Crystal record: Rb2TlPO4 (Imm2)

This crystal was derived from K2TlPO4 (Imm2; itself a constructed crystal) by replacing K by Rb.

VASP relaxed the cell in HSE06, with PBE PAW potentials (O, P, Rb_sv, Tl_d), a 520 eV cutoff, Gaussian smearing of 0.02 eV, 25% exact exchange screened at 0.2 1/Å, and energies, forces and stresses corrected to twice the k-points along each axis by r2SCAN's change. That geometry also served for G0W0@r2SCAN (VASP). A copy was also relaxed with r2SCAN (VASP).

Computing times, on virtual CPUs of a shared Intel Xeon server
Method | k-points | One run
HSE06 (VASP) | 3×3×3 | 3.3 min on 4 CPUs
r2SCAN (VASP) | 6×6×6 | 5.2 min on 1 CPU
SCAN (VASP) | 6×6×6 | 3.3 min on 4 CPUs
RS-DDH (VASP) | 3×3×3 | 2.6 min on 6 CPUs
G0W0@r2SCAN (VASP) | 4×4×4 | 42 min on 16 CPUs
G0W0+BSE (VASP) | 5×5×5 | 12 min on 16 CPUs
One run is the wall time to compute the 8-atom cell from scratch, at fixed geometry with those k-points, plus any analysis of its bands, orbitals and charges, which differs between methods. One run of RS-DDH (VASP) leaves out the run for its permittivity. Semilocal runs correct the energies, forces and stresses of HSE06 (VASP) for a coarse k-mesh, and a single run's time leaves them out. The time of a method with +BSE in its name includes its semilocal bands and screening, but not the run whose gap it borrows.

The G0W0@r2SCAN k-mesh misses a band edge, which was reached by a step of 0.16 eV along the r2SCAN bands. Spin-orbit coupling is left out of the properties listed below, though the crystal holds Tl. The formation energy's elemental references include orthorhombic P. Optical values are for the mean permittivity over polarisations, from direct transitions, broadened by 0.1 eV or more, and lack excitons, local fields and phonons. They have a k-mesh of their own (10×10×10), which can leave them a few per cent off. For G0W0@r2SCAN they come from the transitions of r2SCAN, all moved by the difference between the direct gaps, which can jump by a few tenths of an eV where that gap changes its k-point or its bands. For HSE06 they come from its own bands, often on a coarser mesh. The onset of absorption is not the band gap. In tests on known crystals, it was typically 23% too low in PBEsol and 8% too low in r2SCAN, but 9% too high with the hybrid HSE06. In tests on transparent crystals, the index at 589 nm was typically 11% too high in PBEsol and 6% too high in r2SCAN, and 3 or 4% off with the hybrid HSE06. The HSE06 k-mesh is coarse, which can put its gap about 0.05 eV off.

Property | HSE06 | G0W0@r2SCAN | r2SCAN
Band gap (eV) | 5.08 | 5.79 | 4.19
Formation energy (eV/atom) | −2.038 | n/a | −2.160
Volume per atom (Å³) | 19.44 | n/a | 18.89
Onset of strong absorption (10 per μm), in eV | 5.28 | 6.02 | 4.50
Reflectance at 589 nm (%) | 6.9 | 6.8 | 8.4
Refractive index at 589 nm | 1.71 | 1.70 | 1.81

In HSE06 the gap is indirect. Excitons were added by the Bethe-Salpeter equation (G0W0+BSE, in VASP), on PBEsol bands moved rigidly to the gap of G0W0@r2SCAN. In tests, such excitons' binding energies lay up to 35% above those of published calculations. The ions are held still. In a polar crystal their screening weakens the real binding, at times severalfold if it is well under 1 eV. The equation's k-mesh and limited bands can put its refractive index 5% off, or 10% near the absorption edge. Too narrow a borrowed gap puts the excitons too low by as much, and an index too high. In G0W0+BSE, the lowest direct exciton's binding energy is 1.10 eV, the lowest bright exciton's energy is 4.76 eV, the onset of strong absorption is 4.64 eV and the mean refractive index at 589 nm is 1.84. The binding energy counts from the smallest direct gap, and that exciton is bright.

At 0 K, PBEsol in the program VASP finds it unstable against strain.

{"space_group": "Imm2 (No. 44)", "abc_angstrom": [5.859, 8.454, 6.279], "angles": [90, 90, 90], "sites": [["O", "4c", 0.2852, 0, 0.7947], ["O", "4d", 0, 0.3491, 0.5768], ["P", "2b", 0, 0.5, 0.4408], ["Rb", "4d", 0, 0.2414, 0.0053], ["Tl", "2a", 0, 0, 0.517]]}